Relaxed surfaces of Ta2Nb3C4 (C2/m)

Miller indices refer to the conventional cell with roughly a = 10.5 Å, b = 3.2 Å, c = 7.8 Å, beta = 120.0°. A slab's termination, or an adsorbate's site, needn't be the most stable one. Unless it was free, the lattice is the bulk crystal's, which may come from another functional.

A (31-2) slab with H added as an adsorbate (C16HNb12Ta8), relaxed in RPBE with the first 18 atoms held:
37
Lattice="7.0499 0 0 -0.0593 7.0933 0 0 0 21.7791" pbc="T T F"
C 2.157 0.745 6.19
C 6.305 2.157 6.175
C 0.716 4.953 6.17
C 4.848 6.352 6.168
Ta 4.297 1.288 6.397
Nb 1.31 2.805 6.407
Nb 5.711 4.321 6.397
Ta 2.722 5.772 6.442
Nb -0.034 7.08 6.397
Ta 2.112 0.72 8.468
C 4.211 1.445 8.482
C 1.418 2.815 8.529
C 5.616 4.272 8.483
C -0.058 7.092 8.492
Nb 6.34 2.142 8.571
Ta 3.517 3.523 8.591
Nb 0.667 4.966 8.565
Nb 4.908 6.41 8.572
Nb 7.048 0.001 10.708
Nb 4.222 1.437 10.713
Ta 1.379 2.877 10.685
Nb 5.606 4.272 10.705
C 6.321 2.137 10.8
C 3.477 3.591 10.751
C 0.686 4.964 10.801
Ta 2.784 5.692 10.809
C 4.895 6.412 10.793
Ta 2.172 0.635 12.834
Nb 6.232 2.088 12.879
H 1.416 2.856 12.887
Nb 3.589 3.601 12.872
Ta 0.601 5.123 12.881
Nb 4.876 6.418 12.885
C 0.042 0.057 13.117
C 4.184 1.448 13.107
C 5.645 4.259 13.106
C 2.748 5.661 13.083
